Relaxed structures from a DFT study of cyclo[CH2CH2CH2CHCH] adsorbed on Al/Ir-terminated IrAl(110)

They can include metastable forms and reference structures, such as a clean host or a free molecule. Learned potentials proposed many of the starting structures, and made any amorphous part.

A slab (Al32C5H8Ir32), relaxed in rev-vdW-DF2 with the first 32 atoms held:
77
Lattice="10.4141 0 0 -3.4714 9.8185 0 0 0 25" pbc="T T F"
Ir 0.868 1.227 6
Al 3.471 1.227 6
Ir 6.075 1.227 6
Al 8.678 1.227 6
Al 0 3.682 6
Ir 2.603 3.682 6
Al 5.207 3.682 6
Ir 7.81 3.682 6
Ir -0.868 6.136 6
Al 1.736 6.136 6
Ir 4.339 6.136 6
Al 6.943 6.136 6
Al -1.736 8.591 6
Ir 0.868 8.591 6
Al 3.471 8.591 6
Ir 6.075 8.591 6
Al 0 0 8.126
Ir 2.603 0 8.126
Al 5.207 0 8.126
Ir 7.81 0 8.126
Ir -0.868 2.455 8.126
Al 1.736 2.455 8.126
Ir 4.339 2.455 8.126
Al 6.943 2.455 8.126
Al -1.736 4.909 8.126
Ir 0.868 4.909 8.126
Al 3.471 4.909 8.126
Ir 6.075 4.909 8.126
Ir -2.603 7.364 8.126
Al 0 7.364 8.126
Ir 2.603 7.364 8.126
Al 5.207 7.364 8.126
Ir 0.861 1.23 10.199
Ir 6.073 1.228 10.191
Ir 2.563 3.711 10.227
Ir 7.816 3.676 10.2
Ir -0.826 6.108 10.228
Ir 4.339 6.138 10.195
Ir 0.869 8.591 10.195
Ir 6.076 8.589 10.191
Al 3.472 1.229 10.272
Al 8.67 1.216 10.271
Al 0 3.681 10.314
Al 5.206 3.68 10.268
Al 1.739 6.141 10.32
Al 6.945 6.137 10.272
Al -1.737 8.589 10.268
Al 3.478 8.6 10.258
Ir 2.598 -0.001 12.279
Ir 9.519 2.415 12.289
Ir 4.335 2.462 12.267
Ir 6.077 4.904 12.279
Ir -2.595 7.361 12.268
Ir 2.644 7.42 12.277
Ir 4.33 9.805 12.282
Al 1.743 2.429 12.431
Al 3.505 4.926 12.437
Al 8.653 4.907 12.432
Al 0.005 7.4 12.438
Al 5.203 0.026 12.547
Al 6.915 2.431 12.524
Ir 0.874 4.916 12.499
Al 5.234 7.369 12.547
Al 6.93 9.783 12.524
H -0.644 2.761 14.56
C 1.569 4.646 14.598
C 0.392 5.477 14.6
H 2.545 5.113 14.775
H 0.506 6.553 14.777
H 1.747 2.455 15.015
H -1.731 4.911 15.02
C 1.273 3.378 15.394
C -0.702 4.773 15.397
C -0.256 3.308 15.457
H -0.637 2.768 16.335
H 1.69 3.532 16.408
H -0.695 5.216 16.412

A slab (Al32C5H8Ir32), relaxed in rev-vdW-DF2 with the first 32 atoms held:
77
Lattice="10.4141 0 0 -3.4714 9.8185 0 0 0 25" pbc="T T F"
Ir 0.868 1.227 6
Al 3.471 1.227 6
Ir 6.075 1.227 6
Al 8.678 1.227 6
Al 0 3.682 6
Ir 2.603 3.682 6
Al 5.207 3.682 6
Ir 7.81 3.682 6
Ir -0.868 6.136 6
Al 1.736 6.136 6
Ir 4.339 6.136 6
Al 6.943 6.136 6
Al -1.736 8.591 6
Ir 0.868 8.591 6
Al 3.471 8.591 6
Ir 6.075 8.591 6
Al 0 0 8.126
Ir 2.603 0 8.126
Al 5.207 0 8.126
Ir 7.81 0 8.126
Ir -0.868 2.455 8.126
Al 1.736 2.455 8.126
Ir 4.339 2.455 8.126
Al 6.943 2.455 8.126
Al -1.736 4.909 8.126
Ir 0.868 4.909 8.126
Al 3.471 4.909 8.126
Ir 6.075 4.909 8.126
Ir -2.603 7.364 8.126
Al 0 7.364 8.126
Ir 2.603 7.364 8.126
Al 5.207 7.364 8.126
Ir 0.868 1.226 10.196
Ir 6.033 1.257 10.228
Ir 2.644 3.652 10.228
Ir 7.805 3.688 10.2
Ir -0.866 6.136 10.191
Ir 4.346 6.134 10.199
Ir 0.866 8.591 10.195
Ir 6.074 8.593 10.191
Al 3.469 1.223 10.321
Al 8.676 1.227 10.273
Al 0.001 3.683 10.268
Al 5.207 3.683 10.315
Al 1.735 6.134 10.272
Al 6.95 6.148 10.271
Al -1.742 8.583 10.259
Al 3.472 8.594 10.268
Ir 7.802 0.003 12.268
Ir -0.87 2.461 12.28
Ir 0.872 4.902 12.267
Ir 6.102 4.95 12.289
Ir -2.594 7.378 12.282
Ir 2.609 7.365 12.279
Ir -0.907 9.762 12.278
Al 1.703 2.438 12.438
Al 6.968 2.457 12.434
Al 3.464 4.935 12.43
Al 1.73 9.782 12.438
Ir 4.334 2.449 12.501
Al -1.708 4.933 12.525
Al 0.004 7.337 12.548
Al 5.22 7.4 12.523
Al 6.916 9.814 12.548
C 4.823 1.9 14.605
C 3.636 2.715 14.601
H 5.826 4.628 14.559
H 4.725 0.823 14.784
H 2.666 2.235 14.777
H 6.939 2.494 15.029
H 3.429 4.905 15.009
C 5.907 2.62 15.404
C 3.914 3.989 15.393
C 5.442 4.079 15.458
H 5.814 4.628 16.335
H 5.902 2.18 16.419
H 3.497 3.835 16.407

A slab (Al32C5H8Ir32), relaxed in rev-vdW-DF2 with the first 32 atoms held:
77
Lattice="10.4141 0 0 -3.4714 9.8185 0 0 0 25" pbc="T T F"
Ir 0.868 1.227 6
Al 3.471 1.227 6
Ir 6.075 1.227 6
Al 8.678 1.227 6
Al 0 3.682 6
Ir 2.603 3.682 6
Al 5.207 3.682 6
Ir 7.81 3.682 6
Ir -0.868 6.136 6
Al 1.736 6.136 6
Ir 4.339 6.136 6
Al 6.943 6.136 6
Al -1.736 8.591 6
Ir 0.868 8.591 6
Al 3.471 8.591 6
Ir 6.075 8.591 6
Al 0 0 8.126
Ir 2.603 0 8.126
Al 5.207 0 8.126
Ir 7.81 0 8.126
Ir -0.868 2.455 8.126
Al 1.736 2.455 8.126
Ir 4.339 2.455 8.126
Al 6.943 2.455 8.126
Al -1.736 4.909 8.126
Ir 0.868 4.909 8.126
Al 3.471 4.909 8.126
Ir 6.075 4.909 8.126
Ir -2.603 7.364 8.126
Al 0 7.364 8.126
Ir 2.603 7.364 8.126
Al 5.207 7.364 8.126
Ir 0.867 1.23 10.196
Ir 6.115 1.198 10.227
Ir 2.606 3.68 10.193
Ir 7.813 3.681 10.196
Ir -0.87 6.138 10.193
Ir 4.336 6.136 10.197
Ir 0.869 8.588 10.196
Ir 6.034 8.62 10.227
Al 3.474 1.228 10.27
Al 8.681 1.231 10.313
Al 0.008 3.694 10.261
Al 5.206 3.679 10.272
Al 1.73 6.128 10.262
Al 6.942 6.139 10.27
Al -1.739 8.589 10.272
Al 3.469 8.588 10.321
Ir 2.605 -0.001 12.279
Ir 4.346 2.445 12.269
Ir -0.829 2.509 12.273
Ir 0.87 4.913 12.283
Ir 6.074 4.91 12.279
Ir 2.565 7.31 12.283
Ir 7.799 7.367 12.27
Al 0.034 0.01 12.44
Al 6.941 2.489 12.441
Al 5.199 7.338 12.439
Al 1.714 9.802 12.439
Ir 7.824 0.019 12.487
Al 1.76 2.467 12.541
Al -1.732 4.936 12.541
Al 3.469 4.876 12.539
Al -0.03 7.35 12.539
C 7.353 0.606 14.576
C 5.051 9.579 14.578
H 7.5 1.68 14.748
H 9.497 0.236 14.753
H 4.453 7.457 14.837
H 2.05 9.195 14.834
C 4.764 8.334 15.432
C 2.788 9.765 15.428
H 5.692 0.694 16
H 5.651 8.03 16.006
C 3.584 8.786 16.317
H 2.974 7.945 16.68
H 3.972 9.325 17.197
